Relaxed surfaces of Sb2TeS2 (Pnma)

Miller indices refer to the conventional cell with roughly a = 11.7 Å, b = 4.0 Å, c = 12.0 Å. A slab's termination, or an adsorbate's site, needn't be the most stable one. Unless it was free, the lattice is the bulk crystal's, which may come from another functional.

A (100) slab (8 S, 8 Sb and 4 Te atoms), relaxed in r2SCAN+rVV10:
20
Lattice="3.9993 0 0 0 11.6694 0 0 0 25.2402" pbc="T T F"
S 2.999 1.988 7.137
Te 1 5.209 7.52
Sb 1 0.387 7.876
Sb 2.999 3.829 8.945
S 2.999 10.241 8.965
Sb 1 8.041 9.902
S 1 1.343 10.107
Te 2.999 6.442 11.15
Sb 2.999 11.293 11.179
S 1 9.575 11.875
S 2.999 3.74 13.365
Te 1 0.607 14.09
Sb 1 5.458 14.062
S 2.999 7.177 15.133
Sb 2.999 2.206 15.338
S 1 4.406 16.275
Sb 1 9.664 16.295
Sb 2.999 6.222 17.364
Te 2.999 11.044 17.72
S 1 7.823 18.103

A (201) slab (16 S, 16 Sb and 8 Te atoms), relaxed in r2SCAN+rVV10 with the first 19 atoms held:
40
Lattice="3.9993 0 0 0 26.5096 0 0 0 27.947" pbc="T T F"
S 2.999 8.79 11.429
Sb 1 21.809 12.674
Sb 1 17.291 12.78
Te 1 3.749 12.856
Sb 2.999 10.741 12.923
S 2.999 19.318 12.898
S 2.999 15.477 12.98
Te 2.999 23.774 13.121
Sb 1 7.233 13.386
S 2.999 0.698 13.801
S 1 9.576 14.328
Sb 2.999 3.041 14.743
Te 1 13.009 15.008
S 1 21.306 15.149
S 1 17.466 15.231
Sb 1 26.042 15.205
Te 2.999 6.525 15.273
Sb 2.999 19.493 15.349
Sb 2.999 14.974 15.454
Sb 1 5.658 7.205
Sb 1 1.047 7.314
S 2.999 3.067 7.402
Te 2.999 7.634 7.362
S 2.999 25.75 7.45
Te 1 14.51 7.74
S 2.999 11.179 8.36
Sb 2.999 13.462 9.404
Te 1 23.113 9.376
S 1 5.124 9.627
S 1 1.248 9.741
Sb 1 9.904 9.681
Sb 2.999 3.262 9.835
Sb 2.999 25.054 9.873
S 1 11.768 11.26
S 2.999 24.841 16.77
S 1 1.314 16.862
Sb 1 22.995 18.414
Sb 2.999 0.011 18.508
S 1 25.158 19.721
Te 2.999 21.716 19.913
